Relaxed structures: amorphous Al41Hf36Zr23 oxide

A learned potential made each cell by melting and quenching, and DFT then relaxed it at 0 K.

A cell of the glass, with its volume free (Al16Hf13O66Zr8), relaxed in r2SCAN+rVV10:
103
Lattice="10.8154 0 0 0 10.8154 0 0 0 10.8154" pbc="T T T"
Hf 9.016 6.1 0.236
Hf 2.211 2.067 0.377
O 7.681 7.568 0.411
O 4.614 7.531 0.517
O 0.071 5.341 0.804
O 1.843 8.621 0.751
O 0.631 1.081 0.96
O 9.021 1.46 1.146
O 3.831 1.442 1.172
O 2.268 3.998 1.235
O 6.82 9.669 1.238
O 6.565 2.18 1.331
O 8.306 4.264 1.416
O 10.256 8.981 1.418
Hf 5.515 0.454 1.499
O 5.507 4.929 1.475
Al 6.728 3.757 2.056
Al 4.355 7.819 2.229
Zr 8.303 8.597 2.23
O 9.09 6.668 2.331
Al 1.034 9.103 2.275
O 4.12 9.525 2.459
Al 2.621 4.776 2.732
Zr 10.24 1.164 2.792
O 10.609 3.098 2.844
O 3.508 6.333 2.781
Zr 10.209 4.957 2.855
O 5.872 7.268 3.007
Al 5.214 5.543 3.172
O 8.935 10.415 3.191
O 1.088 10.621 3.154
O 5.743 0.358 3.515
O 3.92 3.949 3.571
O 1.359 8.051 3.564
O 6.532 4.213 3.726
O 1.238 5.288 3.694
Al 4.351 10.039 4.123
O 8.384 1.93 4.193
O 7.561 8.747 4.232
Zr 7.498 0.011 4.571
O 9.07 4.894 4.694
Al 1.533 0.093 4.841
O 3.296 0.474 4.83
O 5.184 5.878 4.95
Hf 1.915 6.853 4.928
O 3.824 8.317 4.923
O 0.247 1.301 4.952
Hf 6.012 7.747 5.073
Hf 7.719 3.394 5.257
Hf 4.517 4.067 5.421
O 5.907 2.35 5.59
O 5.515 9.951 5.643
O 0.004 6.914 5.723
Al 9.201 6.228 5.837
O 2.858 5.102 6
O 7.549 6.787 6.15
Hf 4.626 1.009 6.348
O 1.618 9.929 6.304
Al 10.455 2.015 6.392
O 8.041 0.217 6.456
O 3.457 2.68 6.627
O 9.009 3.02 6.825
O 2.143 7.318 6.994
O 5.305 7.378 6.997
O 0.687 3.276 7.066
O 6.36 4.417 7.066
Zr 3.704 8.545 7.135
O 9.474 5.861 7.54
Al 6.519 6.208 7.54
O 10.205 9.021 7.641
O 10.555 0.857 7.688
Hf 2.383 4.104 7.727
O 3.683 10.548 7.679
Hf 0.237 7.25 7.893
Zr 1.183 10.426 8.187
Zr 8.72 10.383 8.19
O 5.19 1.671 8.308
Al 5.611 3.39 8.394
Hf 10.016 4.068 8.361
O 4.247 4.513 8.603
O 7.276 9.147 8.726
O 0.865 5.314 8.77
O 4.178 8.408 9.121
Al 4.182 0.475 9.221
O 1.53 8.535 9.159
O 6.242 6.472 9.292
O 8.307 1.073 9.541
O 2.458 0.744 9.585
O 2.091 3.415 9.674
O 8.585 4.662 9.69
O 10.158 2.725 9.899
O 10.181 7.338 9.896
O 10.488 10.297 9.854
O 6.229 3.669 9.989
Al 2.955 7.905 10.324
Hf 6.174 8.628 10.251
Zr 4.906 5.456 10.382
O 2.839 6.103 10.36
O 5.187 10.508 10.381
Al 10.059 1.045 10.581
Hf 8.055 2.802 10.648
Al 1.513 4.92 10.599
Al 0.218 8.742 10.602

A cell of the glass, with its volume free (Al16Hf13O66Zr8), relaxed in r2SCAN+rVV10:
103
Lattice="10.8139 0 0 0 10.8139 0 0 0 10.8139" pbc="T T T"
O 8.901 0.118 0.003
O 1.523 5.985 0.024
Al 3.585 2.103 0.068
O 3.221 4.004 0.2
Al 5.175 7.926 0.275
O 8.612 2.567 0.351
O 0.343 3.396 0.629
Al 3.062 5.682 0.694
Hf 10.753 7.092 0.663
O 6.861 7.828 0.664
O 7.072 4.608 1.075
Zr 9.17 4.332 1.275
O 4.167 8.728 1.443
Al 3.686 10.498 1.605
O 2.801 1.55 1.665
O 1.35 8.151 1.673
Zr 8.791 0.99 1.775
O 4.952 3.483 1.831
O 9.722 8.572 1.828
O 10.798 0.351 1.855
Zr 0.906 2.202 2.203
O 10.397 5.722 2.213
Zr 7.801 8.438 2.222
O 7.315 10.384 2.269
O 3.329 5.909 2.4
Al 0.46 9.53 2.484
Al 6.492 3.885 2.659
O 9.764 2.787 2.785
O 7.135 2.191 2.949
O 2.372 9.966 2.861
Hf 3.019 7.831 3.011
O 4.591 0.179 3.075
O 1.581 3.893 3.236
Hf 3.639 3.933 3.368
O 8.005 4.571 3.388
O 7.24 7.2 3.681
Hf 6.38 0.451 3.849
Al 2.941 0.515 3.943
Hf 0.426 5.364 4.045
O 8.984 0.78 4.068
O 1.224 1.179 4.099
O 5.546 4.328 4.106
O 1.599 7.033 4.232
O 0.073 9.464 4.238
O 3.579 2.162 4.394
O 4.352 7.914 4.422
Al 8.371 5.954 4.522
O 9.859 6.913 4.519
Hf 8.471 2.758 4.631
O 6.711 9.627 4.943
O 9.625 4.495 5.106
O 3.404 4.68 5.26
Hf 10.589 0.465 5.356
Hf 6.034 7.648 5.418
O 6.857 1.406 5.588
Hf 0.355 7.977 5.632
O 3.287 10.803 5.669
Al 5.167 4.331 5.837
O 7.49 6.318 5.984
Al 3.236 1.833 6.117
O 9.842 2.246 6.072
O 0.988 5.349 6.069
O 6.803 3.86 6.486
O 5.057 6.012 6.623
O 9.131 10.302 6.55
O 2.375 7.93 6.706
O 0.746 9.847 6.678
O 4.486 2.849 6.807
Zr 2.893 5.9 6.824
Al 2.524 9.69 6.841
O 1.68 1.773 6.891
Zr 7.158 10.544 6.87
Hf 10.476 4.07 7.05
O 6.111 8.688 7.14
O 10.047 7.594 7.262
Al 7.211 5.385 7.517
O 8.887 4.876 7.815
O 5.497 0.473 8.074
Hf 6.051 2.53 8.053
O 7.851 1.598 8.186
Hf 9.928 9.349 8.288
O 2.858 4.799 8.393
O 2.845 10.455 8.402
Al 1.548 1.081 8.508
O 0.309 5.388 8.574
O 10.798 2.837 8.715
O 7.618 6.796 8.68
Al 6.775 8.3 8.744
O 7.964 9.587 8.663
Al 9.525 6.335 8.817
O 6.356 4.44 8.869
O 0.058 0.224 8.959
Al 4.459 10.424 9.206
Zr 9.302 1.576 9.527
O 5.244 8.834 9.579
O 2.273 2.109 9.695
Hf 1.393 4.115 9.727
O 10.184 7.927 9.731
O 5.114 2.528 9.949
O 9.431 5.665 10.609
Zr 5.494 4.402 10.667
O 4.107 0.275 10.805
O 4.556 6.301 10.792

A cell of the glass, with its volume free (Al14Hf13O63Zr8), relaxed in r2SCAN+rVV10:
98
Lattice="10.4892 0 0 0 10.4892 0 0 0 10.4892" pbc="T T T"
O 8.036 10.195 0.166
O 2.841 1.429 0.273
Al 1.269 8.216 0.359
O 2.955 9.081 0.366
Zr 6.452 1.991 0.611
O 0.424 2.464 0.59
O 7.86 7.536 0.628
Hf 5.934 6.773 0.793
O 5.174 3.335 1.029
Al 3.179 5.662 0.998
Al 3.609 0.054 1.084
O 5.379 0.054 1.119
O 9.69 4.786 1.141
O 8.232 2.625 1.342
Zr 0.926 0.734 1.506
O 1.76 6.609 1.515
Hf 9.096 8.93 1.498
Zr 1.044 4.024 1.817
O 0.618 8.754 2.007
O 6.796 5.309 2.065
O 3.003 4.249 2.159
O 4.47 6.133 2.207
O 5.544 8.334 2.307
O 9.624 0.445 2.362
O 2.693 0.24 2.611
O 6.715 1.266 2.692
Al 6.165 9.969 2.821
Zr 4.966 4.081 2.893
Zr 8.588 4.88 2.871
O 9.228 7.099 2.945
Al 8.461 1.674 2.96
O 1.273 2.335 3.02
O 7.809 9.201 3.043
Zr 0.779 7.114 3.35
O 0.44 5.011 3.511
O 9.332 3.11 3.577
Al 5.042 7.178 3.553
O 4.384 2.332 3.991
O 6.725 3.717 4.115
Al 8.058 7.771 4.147
Hf 2.525 1.348 4.402
O 6.567 6.913 4.394
O 5.5 10.275 4.446
Al 0.31 3.143 4.613
O 4.661 5.294 4.621
O 8.083 1.153 4.725
O 0.188 8.82 4.705
O 4.076 7.844 4.808
O 8.617 5.608 4.947
Hf 6.144 1.836 5.019
O 0.384 1.34 5.118
O 1.736 6.77 5.095
O 2.131 3.164 5.32
Hf 6.63 5.194 5.627
O 8.322 8.584 5.643
O 2.494 10.141 5.578
Hf 9.479 10.448 5.563
Hf 3.496 6.157 6.021
Zr 4.409 9.52 6.041
O 10.404 3.985 6.227
Hf 1.228 8.412 6.361
O 4.959 1.093 6.514
Al 9.466 5.46 6.53
O 6.371 3.361 6.643
Al 1.53 3.565 6.912
O 5.156 5.679 7.146
O 3.158 7.899 7.097
Al 7.439 8.951 7.09
O 8.14 0.104 7.178
O 0.031 6.767 7.242
O 5.765 8.644 7.213
O 0.124 9.794 7.285
O 2.258 5.152 7.393
O 7.861 5.631 7.352
Al 4.704 1.183 8.243
O 1.669 2.61 8.299
O 3.778 10.171 8.324
Hf 5.92 4.25 8.444
O 8.281 8.434 8.537
O 4.356 2.889 8.827
O 9.521 1.713 8.926
O 9.77 4.907 8.948
Hf 1.062 5.879 8.924
Hf 9.401 10.309 8.862
Hf 3.825 8.305 9.065
O 1.904 7.633 9.221
O 6.05 0.804 9.297
Hf 8.506 6.635 9.34
O 7.239 3.153 9.513
Al 2.682 2.826 9.66
O 6.725 5.694 9.71
O 5.645 8.366 9.93
Zr 9.222 3.25 10.081
O 4.147 6.365 10.179
O 10.276 7.193 10.224
Al 6.389 9.848 10.195
O 2.111 4.522 10.289
O 0.222 9.869 10.427
